Relaxed structures: P63/mmc Ru(0001) on P63/mmc Hf(0001)

4 cells of Ru(0001) on 3 of Hf(0001), with [2-1-10] along [1-100]; the film is strained by +2.1% and +2.1% in the plane and −0.9% along its normal. The learned potential PET-MAD placed the film on the substrate, for up to three pairs of terminations. DFT then relaxed up to 6 Å on each side of the interface, with the rest of the substrate held and the rest of the film rigid, and the same atoms of each slab alone.

The interface (Hf15Ru24), relaxed in r2SCAN+rVV10:
39
Lattice="0 5.5126 0 -4.7741 -2.7563 0 0 0 35.84" pbc="T T F"
Hf -3.186 -1.838 6.555
Hf -1.595 0.919 6.555
Hf -0.003 3.675 6.555
Hf -3.183 1.836 8.976
Hf -0.001 1.836 8.976
Hf -1.592 4.593 8.976
Hf -3.183 -1.837 11.539
Hf -1.591 0.919 11.539
Hf 0 3.675 11.539
Hf -1.604 -0.925 14.036
Hf -3.182 1.83 14.036
Hf -0.002 1.84 14.036
Hf -0.017 3.716 16.546
Hf -1.55 0.899 16.55
Hf -3.223 3.632 16.551
Ru -2.272 -1.297 18.82
Ru -4.751 -0.157 18.816
Ru -2.526 1.435 18.82
Ru -0.006 5.506 18.824
Ru -3.18 0.003 20.926
Ru -0.829 1.376 20.926
Ru -3.171 2.791 20.926
Ru -0.77 4.106 20.928
Ru -2.386 -1.375 23.008
Ru -2.393 1.374 23.01
Ru 0 2.744 23.009
Ru -0.002 5.508 22.998
Ru -3.178 0.007 25.115
Ru -0.791 1.385 25.115
Ru -3.178 2.763 25.115
Ru -0.791 4.141 25.115
Ru -4.768 -2.752 27.246
Ru -2.381 -1.373 27.246
Ru -4.768 0.005 27.246
Ru -2.381 1.383 27.246
Ru -3.178 0.004 29.275
Ru -0.791 1.383 29.275
Ru -3.178 2.761 29.275
Ru -0.791 4.139 29.275

The strained slab of P63/mmc Ru(0001) alone (Ru24), relaxed in r2SCAN+rVV10:
24
Lattice="0 5.5126 0 -4.7741 -2.7563 0 0 0 24" pbc="T T F"
Ru -2.395 1.363 6.824
Ru -0.008 2.741 6.824
Ru -2.395 4.119 6.824
Ru -0.008 5.497 6.824
Ru -3.187 -0.009 8.829
Ru -0.8 1.369 8.829
Ru -3.187 2.747 8.829
Ru -0.8 4.125 8.829
Ru -2.396 1.361 10.94
Ru -0.009 2.739 10.94
Ru -2.396 4.117 10.94
Ru -0.009 5.495 10.94
Ru -3.188 -0.01 13.045
Ru -0.8 1.369 13.045
Ru -3.188 2.747 13.045
Ru -0.8 4.125 13.045
Ru -2.39 1.367 15.177
Ru -0.003 2.745 15.177
Ru -2.39 4.123 15.177
Ru -0.003 5.501 15.177
Ru -3.187 -0.012 17.206
Ru -0.8 1.366 17.206
Ru -3.187 2.745 17.206
Ru -0.8 4.123 17.206
